Relaxed surfaces of La7Nb16N32 (Pm)

Miller indices refer to the conventional cell with roughly a = 9.7 Å, b = 6.4 Å, c = 11.3 Å, beta = 90.1°. A slab's termination, or an adsorbate's site, needn't be the most stable one. Unless it was free, the lattice is the bulk crystal's, which may come from another functional.

A (001) slab (7 La, 32 N and 16 Nb atoms), relaxed in r2SCAN with the first 24 atoms held:
55
Lattice="6.3098 0 0 0 9.8211 0 0 0 26.3007" pbc="T T F"
N 0 5.627 11.195
N 3.155 5.674 11.2
Nb 0 0.874 11.331
Nb 1.559 4.183 11.537
Nb 4.751 4.183 11.537
Nb 3.155 0.693 11.686
N 3.155 2.85 12.112
La 1.559 7.413 12.084
La 4.751 7.413 12.084
N 0 2.87 12.161
N 1.595 0.253 12.832
N 4.715 0.253 12.832
N 1.592 5.159 13.54
N 4.718 5.159 13.54
N 0 7.789 14.249
La 1.566 2.488 14.289
La 4.744 2.488 14.289
N 3.155 7.749 14.319
Nb 3.155 5.656 14.759
Nb 0 5.662 14.882
Nb 1.536 9.099 14.873
Nb 4.774 9.099 14.873
N 3.155 0.742 15.174
N 0 0.734 15.261
N 0 9.41 8.025
N 3.155 9.752 8.141
La 3.155 2.296 8.759
N 1.527 6.948 8.986
N 4.783 6.948 8.986
Nb 1.544 9.106 9.089
Nb 4.766 9.106 9.089
Nb 0 5.592 9.302
Nb 3.155 5.882 9.33
N 1.617 4.243 9.468
N 4.693 4.243 9.468
N 1.592 1.16 10.161
N 4.718 1.16 10.161
N 0 8.774 10.727
N 3.155 8.716 10.789
N 0 3.834 15.69
N 3.155 3.835 15.697
N 1.559 6.086 16.275
N 4.751 6.086 16.275
N 1.599 9.092 17.037
N 4.711 9.092 17.037
Nb 3.155 0.804 17.074
Nb 0 0.838 17.162
Nb 1.582 4.146 17.299
Nb 4.728 4.146 17.299
N 1.581 2.034 17.492
N 4.729 2.034 17.492
La 3.155 7.183 17.641
La 0 7.189 17.716
N 0 4.785 18.299
N 3.155 4.798 18.295

A (001) slab (7 La, 32 N and 16 Nb atoms), relaxed in r2SCAN with the first 28 atoms held:
55
Lattice="6.3098 0 0 0 9.8211 0 0 0 26.3007" pbc="T T F"
N 0 4.785 6.752
N 3.155 4.798 6.756
La 0 7.189 7.335
La 3.155 7.183 7.41
N 1.581 2.034 7.559
N 4.729 2.034 7.559
Nb 1.582 4.146 7.751
Nb 4.728 4.146 7.751
Nb 0 0.838 7.889
Nb 3.155 0.804 7.977
N 1.599 9.092 8.013
N 4.711 9.092 8.013
N 1.559 6.086 8.776
N 4.751 6.086 8.776
N 0 3.834 9.36
N 3.155 3.835 9.354
N 0 0.734 9.79
N 3.155 0.742 9.876
Nb 0 5.662 10.169
Nb 1.536 9.099 10.178
Nb 4.774 9.099 10.178
Nb 3.155 5.656 10.292
N 3.155 7.749 10.731
La 1.566 2.488 10.761
La 4.744 2.488 10.761
N 0 7.789 10.802
N 1.592 5.159 11.511
N 4.718 5.159 11.511
N 1.587 0.238 12.089
N 4.723 0.238 12.089
N 0 2.931 12.848
La 1.554 7.412 12.913
La 4.756 7.412 12.913
N 3.155 2.873 12.991
Nb 3.155 0.59 13.321
Nb 1.588 4.145 13.518
Nb 4.722 4.145 13.518
Nb 0 0.827 13.709
N 0 5.649 13.82
N 3.155 5.691 13.763
N 3.155 8.705 14.215
N 0 8.767 14.3
N 1.603 1.138 14.823
N 4.707 1.138 14.823
N 1.627 4.257 15.574
N 4.683 4.257 15.574
Nb 0 5.597 15.697
Nb 3.155 5.886 15.66
Nb 1.539 9.087 15.945
Nb 4.771 9.087 15.945
N 1.535 6.967 16.022
N 4.775 6.967 16.022
La 3.155 2.298 16.227
N 3.155 9.742 16.869
N 0 9.44 16.996

A (001) slab with H added as an adsorbate (1 H, 7 La, 32 N and 16 Nb atoms), relaxed in r2SCAN with the first 27 atoms held:
56
Lattice="6.3098 0 0 0 9.8211 0 0 0 26.3007" pbc="T T F"
N 0 9.41 6.775
N 3.155 9.752 6.891
La 3.155 2.296 7.509
N 1.527 6.948 7.736
N 4.783 6.948 7.736
Nb 1.544 9.106 7.839
Nb 4.766 9.106 7.839
Nb 0 5.592 8.052
Nb 3.155 5.882 8.08
N 1.617 4.243 8.218
N 4.693 4.243 8.218
N 1.592 1.16 8.911
N 4.718 1.16 8.911
N 3.155 8.716 9.539
N 0 8.774 9.477
N 0 5.627 9.945
N 3.155 5.674 9.95
Nb 0 0.874 10.081
Nb 1.559 4.183 10.287
Nb 4.751 4.183 10.287
Nb 3.155 0.693 10.436
La 1.559 7.413 10.834
La 4.751 7.413 10.834
N 0 2.87 10.911
N 3.155 2.85 10.862
N 1.595 0.253 11.582
N 4.715 0.253 11.582
N 1.589 5.16 12.213
N 4.72 5.16 12.213
La 1.563 2.53 13.011
La 4.747 2.53 13.011
N 0 7.828 12.98
N 3.155 7.79 13.11
Nb 3.155 5.638 13.497
Nb 1.528 9.138 13.546
Nb 4.782 9.138 13.546
Nb 0 5.64 13.606
N 0 0.768 13.941
N 3.155 0.819 13.873
N 0 3.863 14.421
N 3.155 3.876 14.428
N 1.548 6.098 14.993
N 4.762 6.098 14.993
N 1.671 9.123 15.632
N 4.638 9.123 15.632
Nb 3.155 0.807 15.734
Nb 0 0.939 15.957
Nb 1.577 4.207 16.044
Nb 4.733 4.207 16.044
N 1.572 2.083 16.196
N 4.738 2.083 16.196
La 3.155 7.234 16.31
La 0 7.301 16.413
N 3.155 4.848 17.025
N 0 4.856 17.034
H 0 9.665 17.507

A (001) slab with H added as an adsorbate (1 H, 7 La, 32 N and 16 Nb atoms), relaxed in r2SCAN with the first 28 atoms held:
56
Lattice="6.3098 0 0 0 9.8211 0 0 0 26.3007" pbc="T T F"
N 0 4.785 6.752
N 3.155 4.798 6.756
La 0 7.189 7.335
La 3.155 7.183 7.41
N 1.581 2.034 7.559
N 4.729 2.034 7.559
Nb 1.582 4.146 7.751
Nb 4.728 4.146 7.751
Nb 0 0.838 7.889
Nb 3.155 0.804 7.977
N 1.599 9.092 8.013
N 4.711 9.092 8.013
N 1.559 6.086 8.776
N 4.751 6.086 8.776
N 0 3.834 9.36
N 3.155 3.835 9.354
N 0 0.734 9.79
N 3.155 0.742 9.876
Nb 0 5.662 10.169
Nb 1.536 9.099 10.178
Nb 4.774 9.099 10.178
Nb 3.155 5.656 10.292
N 3.155 7.749 10.731
La 1.566 2.488 10.761
La 4.744 2.488 10.761
N 0 7.789 10.802
N 1.592 5.159 11.511
N 4.718 5.159 11.511
N 1.593 0.231 12.084
N 4.717 0.231 12.084
N 0 2.919 12.853
N 3.155 2.87 12.938
La 1.568 7.383 12.942
La 4.742 7.383 12.942
Nb 3.155 0.587 13.349
Nb 1.612 4.118 13.531
Nb 4.698 4.118 13.531
Nb 0 0.811 13.722
N 0 5.625 13.805
N 3.155 5.593 13.814
N 3.155 8.695 14.215
N 0 8.75 14.294
N 1.609 1.129 14.826
N 4.7 1.129 14.826
N 1.53 4.17 15.508
N 4.78 4.17 15.508
Nb 0 5.523 15.674
Nb 3.155 5.856 15.847
N 1.55 6.944 16.013
N 4.76 6.944 16.013
Nb 1.544 9.075 15.954
Nb 4.766 9.075 15.954
La 3.155 2.344 16.303
N 3.155 9.734 16.874
N 0 9.427 16.994
H 3.155 4.782 17.376

A (001) slab with H added as an adsorbate (1 H, 7 La, 32 N and 16 Nb atoms), relaxed in r2SCAN with the first 28 atoms held:
56
Lattice="6.3098 0 0 0 9.8211 0 0 0 26.3007" pbc="T T F"
N 0 4.785 6.752
N 3.155 4.798 6.756
La 0 7.189 7.335
La 3.155 7.183 7.41
N 1.581 2.034 7.559
N 4.729 2.034 7.559
Nb 1.582 4.146 7.751
Nb 4.728 4.146 7.751
Nb 0 0.838 7.889
Nb 3.155 0.804 7.977
N 1.599 9.092 8.013
N 4.711 9.092 8.013
N 1.559 6.086 8.776
N 4.751 6.086 8.776
N 0 3.834 9.36
N 3.155 3.835 9.354
N 0 0.734 9.79
N 3.155 0.742 9.876
Nb 0 5.662 10.169
Nb 1.536 9.099 10.178
Nb 4.774 9.099 10.178
Nb 3.155 5.656 10.292
N 3.155 7.749 10.731
La 1.566 2.488 10.761
La 4.744 2.488 10.761
N 0 7.789 10.802
N 1.592 5.159 11.511
N 4.718 5.159 11.511
N 1.59 0.234 12.119
N 4.718 0.232 12.118
N 0 2.911 12.862
La 1.558 7.426 12.923
La 4.751 7.426 12.922
N 3.155 2.827 13.054
Nb 3.156 0.653 13.314
Nb 1.58 4.171 13.51
Nb 4.732 4.17 13.509
Nb 0.002 0.838 13.694
N 0 5.678 13.804
N 3.155 5.703 13.752
N 3.154 8.728 14.317
N 6.308 8.787 14.345
N 1.59 1.125 14.878
N 4.721 1.125 14.877
N 1.627 4.268 15.566
N 4.685 4.267 15.566
Nb 0 5.632 15.686
Nb 3.155 5.884 15.651
Nb 1.618 9.122 15.891
Nb 4.703 9.122 15.89
N 1.534 6.98 16
N 4.778 6.98 15.999
La 3.157 2.361 16.193
N 3.158 9.748 16.931
N 0.001 9.379 17.088
H 6.304 9.476 18.097

A (001) slab with S added as an adsorbate (7 La, 32 N, 16 Nb and 1 S atoms), relaxed in r2SCAN with the first 27 atoms held:
56
Lattice="6.3098 0 0 0 9.8211 0 0 0 26.3007" pbc="T T F"
N 0 9.41 6.775
N 3.155 9.752 6.891
La 3.155 2.296 7.509
N 1.527 6.948 7.736
N 4.783 6.948 7.736
Nb 1.544 9.106 7.839
Nb 4.766 9.106 7.839
Nb 0 5.592 8.052
Nb 3.155 5.882 8.08
N 1.617 4.243 8.218
N 4.693 4.243 8.218
N 1.592 1.16 8.911
N 4.718 1.16 8.911
N 3.155 8.716 9.539
N 0 8.774 9.477
N 0 5.627 9.945
N 3.155 5.674 9.95
Nb 0 0.874 10.081
Nb 1.559 4.183 10.287
Nb 4.751 4.183 10.287
Nb 3.155 0.693 10.436
La 1.559 7.413 10.834
La 4.751 7.413 10.834
N 0 2.87 10.911
N 3.155 2.85 10.862
N 1.595 0.253 11.582
N 4.715 0.253 11.582
N 1.584 5.168 12.21
N 4.725 5.168 12.21
La 1.558 2.494 13.019
La 4.754 2.491 13.021
N 6.308 7.819 12.995
N 3.156 7.804 13.051
Nb 3.156 5.616 13.514
Nb 0.001 5.614 13.603
Nb 1.517 9.099 13.581
Nb 4.778 9.091 13.577
N 3.154 0.788 13.869
N 0.002 0.695 13.95
N 0 3.845 14.391
N 3.154 3.854 14.389
N 1.561 6.079 14.995
N 4.748 6.078 14.995
N 1.689 9.092 15.613
N 4.616 9.091 15.612
Nb 3.16 0.81 15.733
Nb 1.58 4.175 16.031
Nb 4.732 4.175 16.031
Nb 0.006 0.86 16.084
N 1.569 2.062 16.124
N 4.745 2.063 16.118
La 3.153 7.23 16.388
La 6.308 7.249 16.499
N 0.001 4.783 17.017
N 3.155 4.804 17.008
S 0.003 9.526 18.179

A (001) slab (7 La, 32 N and 16 Nb atoms), relaxed in r2SCAN with the first 27 atoms held:
55
Lattice="6.3098 0 0 0 9.8211 0 0 0 26.3007" pbc="T T F"
N 0 9.41 6.775
N 3.155 9.752 6.891
La 3.155 2.296 7.509
N 1.527 6.948 7.736
N 4.783 6.948 7.736
Nb 1.544 9.106 7.839
Nb 4.766 9.106 7.839
Nb 0 5.592 8.052
Nb 3.155 5.882 8.08
N 1.617 4.243 8.218
N 4.693 4.243 8.218
N 1.592 1.16 8.911
N 4.718 1.16 8.911
N 3.155 8.716 9.539
N 0 8.774 9.477
N 0 5.627 9.945
N 3.155 5.674 9.95
Nb 0 0.874 10.081
Nb 1.559 4.183 10.287
Nb 4.751 4.183 10.287
Nb 3.155 0.693 10.436
La 1.559 7.413 10.834
La 4.751 7.413 10.834
N 0 2.87 10.911
N 3.155 2.85 10.862
N 1.595 0.253 11.582
N 4.715 0.253 11.582
N 1.58 5.158 12.206
N 4.73 5.158 12.206
La 1.576 2.556 13.004
La 4.734 2.556 13.004
N 0 7.811 13.046
N 3.155 7.79 13.076
Nb 3.154 5.655 13.516
Nb 1.571 9.149 13.547
Nb 4.738 9.15 13.546
Nb 6.309 5.648 13.551
N 0 0.83 13.883
N 3.155 0.824 13.9
N 0 3.868 14.416
N 3.155 3.873 14.422
N 1.571 6.099 14.973
N 4.739 6.098 14.973
N 1.574 9.163 15.735
N 4.736 9.163 15.737
Nb 3.154 0.879 15.795
Nb 6.309 0.875 15.785
Nb 1.58 4.192 16.031
Nb 4.729 4.192 16.031
N 1.576 2.088 16.193
N 4.733 2.088 16.193
La 0.001 7.231 16.348
La 3.156 7.236 16.322
N 0 4.841 17.018
N 3.155 4.85 17.018
